Relaxed structures: Fm-3m HoAs(100) on Pm-3m ScF3(110)

4 cells of HoAs(100) on 3 of ScF3(110), with [011] along [001]; the film is strained by +4.9% and −1.1% in the plane and −0.3% along its normal. The learned potential PET-MAD placed the film on the substrate, for up to three pairs of terminations. DFT then relaxed up to 6 Å on each side of the interface, with the rest of the substrate held and the rest of the film rigid, and the same atoms of each slab alone.

The interface (16 As, 63 F, 16 Ho and 21 Sc atoms), relaxed in r2SCAN+rVV10:
116
Lattice="4.0316 0 0 0 17.1045 0 0 0 44.8" pbc="T T F"
F 0 0.717 6.798
F 0 6.419 6.798
F 0 12.12 6.798
Sc 0.005 0.013 8.486
F 2.02 5.467 8.515
Sc 0.005 5.714 8.486
F 2.02 11.169 8.515
Sc 0.005 11.416 8.486
F 2.02 16.87 8.515
F 4.031 4.084 9.717
F 4.031 9.786 9.717
F 4.031 15.487 9.717
F 0.001 1.382 9.89
F 0.001 7.084 9.89
F 0.001 12.785 9.89
Sc 0.003 2.854 11.277
F 2.018 2.85 11.302
Sc 0.003 8.555 11.277
F 2.018 8.552 11.302
Sc 0.003 14.257 11.277
F 2.018 14.254 11.302
F 0 1.425 12.693
F 0 4.276 12.693
F 0 7.127 12.693
F 0 9.978 12.693
F 0 12.828 12.693
F 0 15.679 12.693
Sc 0 0 14.118
F 2.016 0 14.118
Sc 0 5.702 14.118
F 2.016 5.702 14.118
Sc 0 11.403 14.118
F 2.016 11.403 14.118
F 0 1.425 15.544
F 0 4.276 15.544
F 0 7.127 15.544
F 0 9.978 15.544
F 0 12.828 15.544
F 0 15.679 15.544
Sc 0 2.851 16.969
F 2.016 2.851 16.969
Sc 0 8.552 16.969
F 2.016 8.552 16.969
Sc 0 14.254 16.969
F 2.016 14.254 16.969
F 0 1.425 18.395
F 0 4.276 18.395
F 0 7.127 18.395
F 0 9.978 18.395
F 0 12.828 18.395
F 0 15.679 18.395
Sc 0 0 19.82
F 2.016 0 19.82
Sc 0 5.702 19.82
F 2.016 5.702 19.82
Sc 0 11.403 19.82
F 2.016 11.403 19.82
F 0 1.425 21.245
F 0 4.276 21.245
F 0 7.127 21.245
F 0 9.978 21.245
F 0 12.828 21.245
F 0 15.679 21.245
Sc 4.031 8.482 22.648
F 2.015 8.566 22.638
F 2.016 14.245 22.639
Sc 0 14.321 22.646
Sc 0 2.852 22.721
F 2.016 2.853 22.669
F 4.028 6.99 23.998
F 4.03 15.796 24.012
F 4.031 1.504 24.222
F 4.03 4.187 24.234
F 0.001 9.714 24.217
F 0.001 13.043 24.179
F 2.017 11.384 25.014
Sc 0.002 11.391 25.198
F 2.014 0.04 25.388
F 2.012 5.664 25.387
Sc 4.027 5.74 25.572
Sc 4.029 17.067 25.57
F 0.005 7.239 26.785
F 0.006 15.582 26.797
F 0.006 11.488 27.045
As 2.028 0.75 28.787
As 2.028 4.981 28.783
Ho 0.011 7.247 29.016
Ho 0.011 15.591 29.027
Ho 0.012 2.865 29.1
As 2.026 9.309 29.051
As 2.026 13.536 29.07
Ho 0.011 11.423 29.232
Ho 2.027 0.704 31.848
Ho 2.027 5.029 31.846
As 0.011 2.867 31.871
As 0.011 7.112 31.898
Ho 2.026 9.272 31.898
Ho 2.026 13.566 31.903
As 0.011 15.728 31.905
As 0.01 11.417 32.005
As 2.025 0.729 34.744
As 2.025 5.005 34.744
As 2.025 9.281 34.744
As 2.025 13.557 34.744
Ho 0.012 2.867 34.775
Ho 0.012 7.143 34.775
Ho 0.012 11.419 34.775
Ho 0.012 15.695 34.775
Ho 2.025 0.73 37.558
Ho 2.025 5.006 37.558
Ho 2.025 9.283 37.558
Ho 2.025 13.559 37.558
As 0.011 2.867 37.699
As 0.011 7.143 37.699
As 0.011 11.419 37.699
As 0.011 15.695 37.699

The strained slab of Fm-3m HoAs(100) alone (16 As and 16 Ho atoms), relaxed in r2SCAN+rVV10:
32
Lattice="4.0316 0 0 0 17.1045 0 0 0 22.4" pbc="T T F"
As 2.022 0.72 6.859
As 2.022 4.996 6.859
As 2.022 9.272 6.859
As 2.022 13.549 6.859
Ho 0.006 2.858 7.022
Ho 0.006 7.135 7.022
Ho 0.006 11.411 7.022
Ho 0.006 15.687 7.022
Ho 2.023 0.719 9.759
As 0.006 2.857 9.804
Ho 2.023 4.995 9.759
As 0.006 7.133 9.804
Ho 2.023 9.271 9.759
As 0.006 11.409 9.804
Ho 2.023 13.547 9.759
As 0.006 15.686 9.804
As 2.022 0.717 12.633
As 2.022 4.994 12.633
As 2.022 9.27 12.633
As 2.022 13.546 12.633
Ho 0.01 2.856 12.664
Ho 0.01 7.132 12.664
Ho 0.01 11.408 12.664
Ho 0.01 15.684 12.664
Ho 2.022 0.719 15.446
Ho 2.022 4.995 15.446
Ho 2.022 9.271 15.446
Ho 2.022 13.547 15.446
As 0.008 2.856 15.587
As 0.008 7.132 15.587
As 0.008 11.408 15.587
As 0.008 15.684 15.587
